Relaxed structures from a DFT study of interstitial F in amorphous In-Ga oxide (In:Ga = 2:1)

They can include metastable forms and reference structures, such as a clean host or a free molecule. Learned potentials proposed many of the starting structures, and made any amorphous part.

A periodic cell (FGa24In48O108, charge -1), relaxed in r2SCAN:
181
Lattice="13.1881 0 0 0 13.1881 0 0 0 13.1881" pbc="T T T"
In 2.419 0.863 0.222
In 8.329 0.978 0.224
O 2.44 7.273 0.206
O 7.543 7.381 0.323
O 12.027 10.464 0.269
In 0.773 11.203 0.397
O 2.813 11.962 0.509
O 10.259 12.759 0.491
O 10.542 8.147 0.601
Ga 4.516 11.26 0.717
O 3.743 3.707 0.935
Ga 0.68 6.849 0.937
Ga 8.801 8.57 0.927
O 8.186 10.306 0.932
O 11.943 3.067 1.044
In 11.762 0.96 1.072
In 10.053 4.035 1.067
O 0.629 0.288 1.217
O 6.426 2.047 1.33
Ga 0.231 4.016 1.413
O 7.551 4.814 1.416
O 0.404 8.596 1.539
Ga 11.792 9.205 1.593
O 9.482 2.141 1.655
O 5.675 8.524 1.751
In 3.682 7.757 1.943
O 12.785 5.719 1.999
O 7.821 13.068 1.99
O 3.555 0.921 2.058
In 9.471 11.8 2.194
Ga 6.854 3.465 2.437
F 2.076 6.292 2.414
In 6.836 6.702 2.358
O 5.262 11.436 2.371
In 5.799 0.307 2.462
O 4.79 6.103 2.506
O 0.683 11.141 2.64
O 8.312 8.267 2.736
O 1.229 3.504 2.829
O 10.027 5.245 2.772
In 6.795 10.034 2.833
In 3.267 2.899 2.939
O 10.948 10.397 2.873
O 10.971 0.115 3.018
O 2.93 9.202 3.14
In 1.939 12.934 3.087
O 11.68 8.019 3.253
O 5.28 3.503 3.44
Ga 11.475 6.174 3.425
In 9.584 1.649 3.649
In 0.839 9.097 3.577
O 8.487 10.761 3.885
O 7.878 3.043 3.961
In 9.861 8.814 4.046
In 12.21 11.869 4.045
In 1.235 5.243 4.099
Ga 4.898 5.332 4.247
O 6.938 5.751 4.187
Ga 3.841 10.146 4.419
O 0.411 0.13 4.489
O 5.712 0.672 4.47
O 2.656 1.453 4.52
O 3.121 4.492 4.548
O 3.176 11.838 4.463
In 8.895 4.941 4.6
O 5.621 9.774 4.647
O 10.482 3.229 4.737
O 1.15 7.331 4.709
O 12.454 5.317 4.788
O 9.96 6.785 4.962
O 8.809 0.416 5.113
In 6.152 2.569 5.242
O 0.099 10.272 5.192
O 4.573 6.867 5.388
In 4.053 0.164 5.668
Ga 1.185 1.194 5.78
In 9.019 11.557 5.799
O 11.108 11.819 5.941
O 5.398 4.413 5.987
O 3.022 9.573 6.004
In 2.715 7.456 6.071
O 9.868 9.385 6.056
Ga 11.368 2.947 6.281
Ga 6.305 9.545 6.336
O 7.243 8.015 6.449
In 3.34 3.83 6.626
In 12.815 6.312 6.581
In 1.565 11.028 6.551
Ga 8.844 1.232 6.724
O 12.447 1.44 6.7
O 4.518 2.014 6.651
O 8.23 5.35 6.725
In 6.177 6.219 6.671
O 7.19 11.122 6.703
O 1.592 2.67 6.838
O 1.666 5.579 6.761
In 11.822 9.9 6.802
O 2.141 13.035 6.814
In 9.26 7.439 6.879
O 7.275 2.14 7.026
O 9.893 2.601 7.341
O 13.035 8.237 7.322
O 12.169 4.161 7.483
O 4.807 12.463 7.531
O 9.368 12.966 7.698
O 10.995 6.643 7.853
O 12.997 11.363 7.906
In 11.579 12.951 7.955
In 8.348 3.801 8.135
O 2.979 7.598 8.106
O 5.443 9.649 8.145
Ga 6.311 11.578 8.31
In 5.606 1.754 8.389
In 0.24 2.64 8.411
O 3.876 4.588 8.528
O 2.4 10.623 8.532
Ga 3.593 9.208 8.644
O 5.911 6.547 8.749
O 11.045 9.426 8.734
In 2.176 5.761 8.847
In 3.09 12.722 8.803
O 8.699 8.213 8.887
Ga 11.4 5.113 8.962
Ga 12.2 7.925 9.096
O 6.546 0.056 9.343
O 13.093 6.106 9.277
O 6.628 3.405 9.359
O 9.54 4.974 9.408
O 7.843 10.935 9.431
O 12.175 1.289 9.475
In 6.684 8.303 9.518
O 3.887 1.395 9.563
Ga 9.598 10.081 9.63
O 1.274 12.957 9.733
In 8.684 13.014 9.728
O 8.932 1.991 9.815
O 1.486 3.603 9.79
O 10.559 11.933 9.819
Ga 9.229 6.745 9.944
In 0.6 10.906 9.916
In 5.314 5.065 10.143
O 0.231 8.857 10.139
O 11.861 4.031 10.448
O 4.179 11.717 10.435
O 3.62 8.79 10.461
O 10.873 7.241 10.599
Ga 2.822 2.479 10.679
In 10.705 2.398 10.932
O 2.153 6.117 10.929
O 7.677 6.676 10.855
Ga 0.083 0.593 10.983
Ga 7.662 2.797 10.984
In 5.353 0.051 11.23
In 0.356 4.965 11.21
O 3.94 3.837 11.318
O 6.428 9.351 11.274
In 1.683 8.095 11.423
O 9.529 9.995 11.5
Ga 3.564 10.342 11.455
O 12.946 12.01 11.595
O 1.439 1.704 11.729
O 6.617 4.154 11.809
O 1.739 10.206 11.847
O 8.525 12.728 11.788
O 6.699 1.517 11.891
In 10.882 11.626 12.013
O 11.811 1.149 12.108
O 4.972 6.302 12.086
In 7.626 10.867 12.069
O 4.024 1.295 12.232
O 9.108 2.882 12.315
Ga 11.101 7.006 12.409
O 12.942 6.855 12.452
In 7.894 5.543 12.581
In 5.646 8.127 12.711
In 3.221 5.286 12.788
O 10.01 5.551 12.797
O 5.875 11.958 12.822
In 5.234 2.867 12.918
O 1.152 4.646 13.132
O 4.192 9.647 13.073

A periodic cell (FGa24In48O108, charge -1), relaxed in HSE06:
181
Lattice="13.1881 0 0 0 13.1881 0 0 0 13.1881" pbc="T T T"
In 2.453 0.822 0.194
In 8.356 0.974 0.215
O 2.422 7.267 0.205
O 7.532 7.368 0.327
O 12.034 10.491 0.304
In 0.779 11.214 0.418
O 2.86 11.937 0.414
O 10.282 12.781 0.483
O 10.535 8.168 0.573
Ga 4.557 11.247 0.702
O 3.778 3.748 0.935
Ga 0.665 6.882 0.95
Ga 8.793 8.548 0.933
O 8.207 10.291 0.927
In 11.816 0.933 1.054
O 11.948 3.03 1.132
In 10.08 4.019 1.082
O 0.652 0.242 1.174
O 6.389 2.042 1.364
Ga 0.238 4.022 1.405
O 7.493 4.823 1.422
O 0.387 8.607 1.586
Ga 11.776 9.211 1.607
O 9.388 2.188 1.683
O 5.674 8.523 1.733
In 3.677 7.77 1.925
O 12.761 5.717 1.955
O 7.837 13.052 1.951
O 3.5 0.935 2.051
In 9.488 11.806 2.183
O 5.308 11.451 2.344
F 2.05 6.305 2.397
In 6.804 6.698 2.355
In 5.845 0.303 2.487
Ga 6.854 3.459 2.455
O 4.762 6.144 2.554
O 8.292 8.262 2.738
O 0.723 11.166 2.652
O 1.259 3.557 2.819
O 10.022 5.218 2.785
In 6.802 10.019 2.826
In 3.275 2.916 2.929
O 10.954 10.415 2.891
O 10.981 0.131 2.999
O 2.966 9.241 3.103
In 1.95 12.963 3.108
O 11.6 8.001 3.212
Ga 11.471 6.163 3.397
O 5.271 3.516 3.457
In 0.9 9.148 3.584
In 9.61 1.673 3.65
O 8.483 10.767 3.866
O 7.87 3.055 3.989
In 9.84 8.802 4.044
In 12.213 11.885 4.049
In 1.259 5.274 4.109
O 6.925 5.757 4.179
Ga 4.896 5.344 4.274
Ga 3.853 10.173 4.407
O 3.245 11.88 4.418
O 0.406 0.155 4.477
O 5.71 0.696 4.473
O 2.662 1.464 4.53
O 3.118 4.499 4.577
In 8.87 4.953 4.602
O 5.626 9.775 4.647
O 10.495 3.23 4.748
O 1.203 7.369 4.675
O 12.48 5.373 4.77
O 9.92 6.781 4.974
O 8.835 0.423 5.101
O 0.098 10.29 5.19
In 6.144 2.586 5.254
O 4.569 6.861 5.439
In 4.058 0.176 5.675
Ga 1.199 1.189 5.782
In 9.017 11.56 5.772
O 11.097 11.809 5.931
O 5.396 4.415 6.005
O 9.859 9.378 6.039
O 2.983 9.599 5.956
In 2.716 7.481 6.077
Ga 11.352 2.925 6.298
Ga 6.309 9.541 6.335
O 7.224 8.006 6.481
In 3.34 3.822 6.638
In 12.799 6.303 6.593
In 1.542 11.017 6.582
Ga 8.831 1.222 6.719
O 12.438 1.429 6.713
O 4.522 2.016 6.663
O 8.2 5.339 6.732
In 6.162 6.214 6.708
O 7.196 11.119 6.692
O 1.592 2.662 6.846
O 1.644 5.617 6.767
In 11.803 9.899 6.787
O 2.145 13.012 6.801
In 9.248 7.433 6.879
O 7.262 2.119 7.03
O 9.864 2.6 7.333
O 13 8.235 7.298
O 12.161 4.145 7.485
O 4.815 12.478 7.545
O 9.372 12.97 7.696
O 10.99 6.629 7.845
O 12.973 11.351 7.905
In 11.574 12.949 7.96
In 8.332 3.794 8.131
O 2.977 7.63 8.105
O 5.449 9.655 8.157
Ga 6.324 11.572 8.303
In 5.608 1.725 8.394
In 0.239 2.64 8.405
O 3.85 4.61 8.525
O 2.401 10.623 8.53
Ga 3.602 9.221 8.681
O 11.023 9.413 8.713
In 2.173 5.795 8.836
O 5.901 6.535 8.78
In 3.091 12.715 8.814
O 8.697 8.165 8.877
Ga 11.396 5.107 8.959
Ga 12.188 7.923 9.081
O 13.089 6.105 9.261
O 6.544 0.038 9.362
O 6.63 3.38 9.364
O 9.538 4.957 9.388
O 7.867 10.936 9.408
O 12.189 1.288 9.47
In 6.709 8.278 9.518
O 3.879 1.395 9.55
Ga 9.619 10.118 9.625
O 1.265 12.921 9.719
In 8.688 13.009 9.731
O 8.945 1.97 9.832
O 1.47 3.586 9.792
O 10.563 11.94 9.809
Ga 9.234 6.719 9.944
In 0.582 10.899 9.913
O 0.227 8.856 10.116
In 5.309 5.046 10.152
O 11.851 4.04 10.455
O 3.578 8.823 10.488
O 4.133 11.74 10.478
O 10.873 7.214 10.604
Ga 2.825 2.483 10.665
In 10.717 2.394 10.928
O 2.131 6.124 10.915
O 7.698 6.647 10.872
Ga 0.093 0.583 10.971
Ga 7.673 2.78 10.994
In 5.367 0.041 11.247
In 0.358 4.958 11.19
O 3.937 3.836 11.314
O 6.479 9.318 11.269
In 1.659 8.091 11.42
O 9.551 10.011 11.487
Ga 3.502 10.371 11.498
O 12.921 12.006 11.575
O 1.483 1.65 11.71
O 6.625 4.141 11.812
O 8.544 12.709 11.785
O 6.723 1.505 11.918
O 1.687 10.181 11.883
In 10.887 11.615 12.022
O 11.858 1.194 12.109
O 4.947 6.306 12.074
In 7.65 10.85 12.073
O 4.065 1.302 12.241
O 9.13 2.866 12.31
Ga 11.1 6.992 12.415
O 12.943 6.857 12.461
In 7.897 5.529 12.601
In 5.647 8.118 12.689
In 3.204 5.281 12.775
O 10.008 5.541 12.835
O 5.903 11.919 12.788
In 5.245 2.873 12.931
O 1.145 4.585 13.091
O 4.207 9.637 13.066
